Relaxed structures from a DFT study of H2 adsorbed on bare Pt(111)

They can include metastable forms and reference structures, such as a clean host or a free molecule. Learned potentials proposed many of the starting structures, and made any amorphous part.

A slab (H2Pt64), relaxed in r2SCAN+rVV10 with the first 32 atoms held:
66
Lattice="11.1024 0 0 -5.5512 9.615 0 0 0 24" pbc="T T F"
Pt 0 1.603 5
Pt 2.776 1.603 5
Pt 5.551 1.603 5
Pt 8.327 1.603 5
Pt -1.388 4.006 5
Pt 1.388 4.006 5
Pt 4.163 4.006 5
Pt 6.939 4.006 5
Pt -2.776 6.41 5
Pt 0 6.41 5
Pt 2.776 6.41 5
Pt 5.551 6.41 5
Pt -4.163 8.814 5
Pt -1.388 8.814 5
Pt 1.388 8.814 5
Pt 4.163 8.814 5
Pt 1.388 0.801 7.266
Pt 4.163 0.801 7.266
Pt 6.939 0.801 7.266
Pt 9.715 0.801 7.266
Pt 0 3.205 7.266
Pt 2.776 3.205 7.266
Pt 5.551 3.205 7.266
Pt 8.327 3.205 7.266
Pt -1.388 5.609 7.266
Pt 1.388 5.609 7.266
Pt 4.163 5.609 7.266
Pt 6.939 5.609 7.266
Pt -2.776 8.012 7.266
Pt 0 8.012 7.266
Pt 2.776 8.012 7.266
Pt 5.551 8.012 7.266
Pt 0 0 9.509
Pt 2.775 -0.001 9.508
Pt 5.551 0 9.509
Pt 8.327 -0.001 9.508
Pt -1.387 2.403 9.508
Pt 1.387 2.404 9.508
Pt 4.163 2.403 9.509
Pt 6.939 2.403 9.509
Pt -2.776 4.807 9.509
Pt 0 4.809 9.511
Pt 2.776 4.807 9.51
Pt 5.551 4.808 9.509
Pt -4.163 7.211 9.509
Pt -1.387 7.211 9.51
Pt 1.387 7.211 9.511
Pt 4.163 7.211 9.509
Pt 0 1.602 11.789
Pt 2.776 1.602 11.789
Pt 5.551 1.603 11.789
Pt 8.327 1.602 11.789
Pt -1.389 4.004 11.789
Pt 1.389 4.004 11.789
Pt 4.164 4.006 11.789
Pt 6.939 4.006 11.789
Pt -2.777 6.409 11.788
Pt 0 6.41 11.797
Pt 2.778 6.409 11.789
Pt 5.551 6.41 11.789
Pt -4.163 8.813 11.789
Pt -1.388 8.815 11.788
Pt 1.388 8.815 11.788
Pt 4.163 8.813 11.789
H 0.207 6.153 14.408
H -0.097 6.503 14.996

A slab (H2Pt64), relaxed in r2SCAN+rVV10 with the first 32 atoms held:
66
Lattice="11.1024 0 0 -5.5512 9.615 0 0 0 24" pbc="T T F"
Pt 0 1.603 5
Pt 2.776 1.603 5
Pt 5.551 1.603 5
Pt 8.327 1.603 5
Pt -1.388 4.006 5
Pt 1.388 4.006 5
Pt 4.163 4.006 5
Pt 6.939 4.006 5
Pt -2.776 6.41 5
Pt 0 6.41 5
Pt 2.776 6.41 5
Pt 5.551 6.41 5
Pt -4.163 8.814 5
Pt -1.388 8.814 5
Pt 1.388 8.814 5
Pt 4.163 8.814 5
Pt 1.388 0.801 7.266
Pt 4.163 0.801 7.266
Pt 6.939 0.801 7.266
Pt 9.715 0.801 7.266
Pt 0 3.205 7.266
Pt 2.776 3.205 7.266
Pt 5.551 3.205 7.266
Pt 8.327 3.205 7.266
Pt -1.388 5.609 7.266
Pt 1.388 5.609 7.266
Pt 4.163 5.609 7.266
Pt 6.939 5.609 7.266
Pt -2.776 8.012 7.266
Pt 0 8.012 7.266
Pt 2.776 8.012 7.266
Pt 5.551 8.012 7.266
Pt 0 0 9.509
Pt 2.775 -0.001 9.508
Pt 5.551 0 9.509
Pt 8.327 -0.001 9.508
Pt -1.387 2.403 9.508
Pt 1.388 2.403 9.508
Pt 4.163 2.403 9.509
Pt 6.939 2.403 9.509
Pt -2.776 4.807 9.509
Pt 0 4.809 9.51
Pt 2.776 4.807 9.509
Pt 5.551 4.807 9.509
Pt -4.163 7.211 9.509
Pt -1.387 7.21 9.51
Pt 1.387 7.21 9.511
Pt 4.163 7.211 9.509
Pt 0 1.602 11.789
Pt 2.776 1.602 11.789
Pt 5.551 1.603 11.789
Pt 8.327 1.602 11.789
Pt -1.389 4.005 11.788
Pt 1.389 4.005 11.788
Pt 4.164 4.005 11.789
Pt 6.939 4.005 11.789
Pt -2.777 6.409 11.788
Pt 0 6.409 11.798
Pt 2.777 6.409 11.789
Pt 5.551 6.41 11.789
Pt -4.163 8.813 11.789
Pt -1.388 8.815 11.788
Pt 1.388 8.815 11.789
Pt 4.163 8.813 11.789
H -0.028 6.423 14.326
H -0.038 6.428 15.076

A slab (H2Pt64), relaxed in r2SCAN+rVV10 with the first 32 atoms held:
66
Lattice="11.1024 0 0 -5.5512 9.615 0 0 0 24" pbc="T T F"
Pt 0 1.603 5
Pt 2.776 1.603 5
Pt 5.551 1.603 5
Pt 8.327 1.603 5
Pt -1.388 4.006 5
Pt 1.388 4.006 5
Pt 4.163 4.006 5
Pt 6.939 4.006 5
Pt -2.776 6.41 5
Pt 0 6.41 5
Pt 2.776 6.41 5
Pt 5.551 6.41 5
Pt -4.163 8.814 5
Pt -1.388 8.814 5
Pt 1.388 8.814 5
Pt 4.163 8.814 5
Pt 1.388 0.801 7.266
Pt 4.163 0.801 7.266
Pt 6.939 0.801 7.266
Pt 9.715 0.801 7.266
Pt 0 3.205 7.266
Pt 2.776 3.205 7.266
Pt 5.551 3.205 7.266
Pt 8.327 3.205 7.266
Pt -1.388 5.609 7.266
Pt 1.388 5.609 7.266
Pt 4.163 5.609 7.266
Pt 6.939 5.609 7.266
Pt -2.776 8.012 7.266
Pt 0 8.012 7.266
Pt 2.776 8.012 7.266
Pt 5.551 8.012 7.266
Pt 0.001 0.004 9.503
Pt -1.385 2.404 9.503
Pt 1.393 2.408 9.503
Pt 4.17 2.401 9.502
Pt 6.943 2.405 9.507
Pt -2.77 4.81 9.504
Pt 0.006 4.826 9.51
Pt 2.775 4.816 9.502
Pt 5.553 4.81 9.507
Pt -4.159 7.217 9.504
Pt -1.379 7.217 9.525
Pt 4.166 7.216 9.507
Pt -2.758 9.613 9.51
Pt 2.764 9.609 9.531
Pt 1.388 7.235 9.555
Pt 0.02 9.605 9.555
Pt 0.015 1.614 11.789
Pt 2.78 1.614 11.788
Pt 5.55 1.642 11.784
Pt 8.351 1.628 11.789
Pt -1.381 4.007 11.786
Pt 1.398 4.008 11.788
Pt 4.171 4.013 11.789
Pt 6.947 4.015 11.789
Pt -2.791 6.404 11.784
Pt 0.004 6.365 11.833
Pt 2.807 6.393 11.785
Pt 5.561 6.417 11.79
Pt -4.162 8.823 11.786
Pt -1.427 8.844 11.832
Pt 4.195 8.825 11.789
Pt 1.457 8.856 11.97
H -0.045 7.989 12.679
H 1.773 9.039 13.47

A slab (H2Pt64), relaxed in rev-vdW-DF2 with the first 32 atoms held:
66
Lattice="11.1835 0 0 -5.5917 9.6852 0 0 0 24.1752" pbc="T T F"
Pt 0 1.615 5.037
Pt 2.796 1.615 5.037
Pt 5.591 1.615 5.037
Pt 8.388 1.615 5.037
Pt -1.398 4.035 5.037
Pt 1.398 4.035 5.037
Pt 4.193 4.035 5.037
Pt 6.99 4.035 5.037
Pt -2.796 6.457 5.037
Pt 0 6.457 5.037
Pt 2.796 6.457 5.037
Pt 5.592 6.457 5.037
Pt -4.193 8.878 5.037
Pt -1.398 8.878 5.037
Pt 1.398 8.878 5.037
Pt 4.193 8.878 5.037
Pt 1.398 0.807 7.319
Pt 4.193 0.807 7.319
Pt 6.99 0.807 7.319
Pt 9.786 0.807 7.319
Pt 0 3.228 7.319
Pt 2.796 3.228 7.319
Pt 5.592 3.228 7.319
Pt 8.388 3.228 7.319
Pt -1.398 5.65 7.319
Pt 1.398 5.65 7.319
Pt 4.193 5.65 7.319
Pt 6.99 5.65 7.319
Pt -2.796 8.07 7.319
Pt 0 8.07 7.319
Pt 2.796 8.07 7.319
Pt 5.592 8.07 7.319
Pt 0 0 9.578
Pt 2.796 -0.001 9.578
Pt 5.592 0 9.578
Pt 8.388 0 9.578
Pt -1.398 2.421 9.578
Pt 1.398 2.421 9.578
Pt 4.194 2.421 9.578
Pt 6.99 2.421 9.578
Pt -2.796 4.842 9.578
Pt 0 4.843 9.578
Pt 2.796 4.842 9.578
Pt 5.592 4.842 9.578
Pt -4.194 7.264 9.578
Pt -1.398 7.263 9.579
Pt 1.397 7.263 9.579
Pt 4.194 7.264 9.578
Pt 0 1.614 11.872
Pt 2.796 1.614 11.872
Pt 5.592 1.614 11.872
Pt 8.387 1.614 11.872
Pt -1.399 4.035 11.872
Pt 1.398 4.035 11.872
Pt 4.194 4.035 11.872
Pt 6.989 4.035 11.872
Pt -2.797 6.456 11.872
Pt 0 6.456 11.876
Pt 2.796 6.456 11.872
Pt 5.591 6.456 11.872
Pt -4.194 8.878 11.872
Pt -1.398 8.878 11.872
Pt 1.398 8.878 11.872
Pt 4.194 8.878 11.872
H -0.037 6.446 14.678
H -0.031 6.447 15.433

A slab (H2Pt64), relaxed in vdW-DF2 with the first 32 atoms held:
66
Lattice="11.6431 0 0 -5.8215 10.0832 0 0 0 25.1688" pbc="T T F"
Pt 0 1.681 5.244
Pt 2.911 1.681 5.244
Pt 5.821 1.681 5.244
Pt 8.732 1.681 5.244
Pt -1.456 4.201 5.244
Pt 1.456 4.201 5.244
Pt 4.366 4.201 5.244
Pt 7.277 4.201 5.244
Pt -2.911 6.722 5.244
Pt 0 6.722 5.244
Pt 2.911 6.722 5.244
Pt 5.821 6.722 5.244
Pt -4.366 9.243 5.244
Pt -1.456 9.243 5.244
Pt 1.456 9.243 5.244
Pt 4.366 9.243 5.244
Pt 1.456 0.84 7.62
Pt 4.366 0.84 7.62
Pt 7.277 0.84 7.62
Pt 10.188 0.84 7.62
Pt 0 3.361 7.62
Pt 2.911 3.361 7.62
Pt 5.821 3.361 7.62
Pt 8.732 3.361 7.62
Pt -1.456 5.882 7.62
Pt 1.456 5.882 7.62
Pt 4.366 5.882 7.62
Pt 7.277 5.882 7.62
Pt -2.911 8.402 7.62
Pt 0 8.402 7.62
Pt 2.911 8.402 7.62
Pt 5.821 8.402 7.62
Pt 0.002 -0.001 9.971
Pt 2.912 -0.001 9.971
Pt 5.823 -0.001 9.971
Pt 8.734 -0.001 9.971
Pt -1.454 2.52 9.971
Pt 1.457 2.52 9.971
Pt 4.368 2.52 9.971
Pt 7.279 2.52 9.971
Pt -2.909 5.041 9.971
Pt 0.002 5.041 9.971
Pt 2.913 5.041 9.971
Pt 5.823 5.041 9.971
Pt -4.365 7.562 9.971
Pt -1.454 7.562 9.971
Pt 1.457 7.562 9.971
Pt 4.368 7.562 9.971
Pt 0.004 1.679 12.37
Pt 2.914 1.679 12.37
Pt 5.825 1.679 12.37
Pt 8.736 1.679 12.37
Pt -1.452 4.2 12.37
Pt 1.459 4.2 12.37
Pt 4.37 4.2 12.371
Pt 7.28 4.2 12.37
Pt -2.907 6.72 12.37
Pt 0.004 6.721 12.372
Pt 2.915 6.72 12.37
Pt 5.825 6.721 12.37
Pt -4.362 9.242 12.371
Pt -1.452 9.242 12.37
Pt 1.459 9.242 12.37
Pt 4.37 9.242 12.37
H -0.031 6.715 15.328
H -0.046 6.704 16.066

A slab (H2Pt64), relaxed in rev-vdW-DF2 with the first 32 atoms held:
66
Lattice="11.1835 0 0 -5.5917 9.6852 0 0 0 24.1752" pbc="T T F"
Pt 0 1.615 5.037
Pt 2.796 1.615 5.037
Pt 5.591 1.615 5.037
Pt 8.388 1.615 5.037
Pt -1.398 4.035 5.037
Pt 1.398 4.035 5.037
Pt 4.193 4.035 5.037
Pt 6.99 4.035 5.037
Pt -2.796 6.457 5.037
Pt 0 6.457 5.037
Pt 2.796 6.457 5.037
Pt 5.592 6.457 5.037
Pt -4.193 8.878 5.037
Pt -1.398 8.878 5.037
Pt 1.398 8.878 5.037
Pt 4.193 8.878 5.037
Pt 1.398 0.807 7.319
Pt 4.193 0.807 7.319
Pt 6.99 0.807 7.319
Pt 9.786 0.807 7.319
Pt 0 3.228 7.319
Pt 2.796 3.228 7.319
Pt 5.592 3.228 7.319
Pt 8.388 3.228 7.319
Pt -1.398 5.65 7.319
Pt 1.398 5.65 7.319
Pt 4.193 5.65 7.319
Pt 6.99 5.65 7.319
Pt -2.796 8.07 7.319
Pt 0 8.07 7.319
Pt 2.796 8.07 7.319
Pt 5.592 8.07 7.319
Pt -1.398 2.419 9.573
Pt 1.396 2.431 9.58
Pt 4.191 2.419 9.574
Pt 6.989 2.419 9.575
Pt -2.795 4.843 9.573
Pt 2.79 4.844 9.592
Pt 5.591 4.843 9.575
Pt 0.002 4.853 9.598
Pt -4.194 7.264 9.573
Pt -1.387 7.26 9.599
Pt 1.394 7.261 9.607
Pt 4.184 7.259 9.581
Pt -5.592 9.684 9.572
Pt -2.788 9.679 9.58
Pt -0.002 9.679 9.591
Pt 2.787 9.678 9.581
Pt -0.004 1.607 11.873
Pt 2.791 1.611 11.872
Pt 5.59 1.635 11.871
Pt 8.391 1.616 11.874
Pt -1.423 4.016 11.871
Pt 1.396 3.983 11.915
Pt 4.213 4.022 11.872
Pt 6.988 4.033 11.876
Pt -2.825 6.443 11.871
Pt 2.851 6.464 11.91
Pt 5.596 6.457 11.875
Pt -4.202 8.876 11.873
Pt -1.444 8.901 11.914
Pt 1.433 8.92 11.91
Pt 4.201 8.882 11.873
Pt -0.045 6.429 11.956
H 1.426 5.626 12.786
H -0.005 8.106 12.785

A slab (H2Pt64), relaxed in vdW-DF2 with the first 32 atoms held:
66
Lattice="11.6431 0 0 -5.8215 10.0832 0 0 0 25.1688" pbc="T T F"
Pt 0 1.681 5.244
Pt 2.911 1.681 5.244
Pt 5.821 1.681 5.244
Pt 8.732 1.681 5.244
Pt -1.456 4.201 5.244
Pt 1.456 4.201 5.244
Pt 4.366 4.201 5.244
Pt 7.277 4.201 5.244
Pt -2.911 6.722 5.244
Pt 0 6.722 5.244
Pt 2.911 6.722 5.244
Pt 5.821 6.722 5.244
Pt -4.366 9.243 5.244
Pt -1.456 9.243 5.244
Pt 1.456 9.243 5.244
Pt 4.366 9.243 5.244
Pt 1.456 0.84 7.62
Pt 4.366 0.84 7.62
Pt 7.277 0.84 7.62
Pt 10.188 0.84 7.62
Pt 0 3.361 7.62
Pt 2.911 3.361 7.62
Pt 5.821 3.361 7.62
Pt 8.732 3.361 7.62
Pt -1.456 5.882 7.62
Pt 1.456 5.882 7.62
Pt 4.366 5.882 7.62
Pt 7.277 5.882 7.62
Pt -2.911 8.402 7.62
Pt 0 8.402 7.62
Pt 2.911 8.402 7.62
Pt 5.821 8.402 7.62
Pt 0.001 0 9.964
Pt -1.452 2.518 9.963
Pt 1.454 2.533 9.973
Pt 4.362 2.518 9.962
Pt 7.279 2.518 9.965
Pt -2.907 5.043 9.962
Pt 2.903 5.044 9.987
Pt 5.821 5.044 9.965
Pt 0.004 5.055 9.996
Pt -4.365 7.565 9.963
Pt -1.441 7.558 9.997
Pt 1.451 7.559 10.007
Pt 4.354 7.558 9.974
Pt -2.901 10.076 9.973
Pt -0.001 10.074 9.986
Pt 2.901 10.074 9.973
Pt -0.002 1.672 12.372
Pt 2.907 1.677 12.371
Pt 5.823 1.714 12.361
Pt 8.743 1.684 12.372
Pt 1.455 4.13 12.422
Pt -1.489 4.176 12.367
Pt 4.397 4.185 12.363
Pt 7.279 4.201 12.372
Pt -2.949 6.704 12.367
Pt 2.992 6.735 12.412
Pt 5.831 6.728 12.373
Pt -4.373 9.243 12.372
Pt 4.378 9.249 12.373
Pt -1.517 9.277 12.421
Pt 1.508 9.305 12.412
Pt -0.068 6.681 12.467
H 1.496 5.855 13.179
H -0.002 8.45 13.178
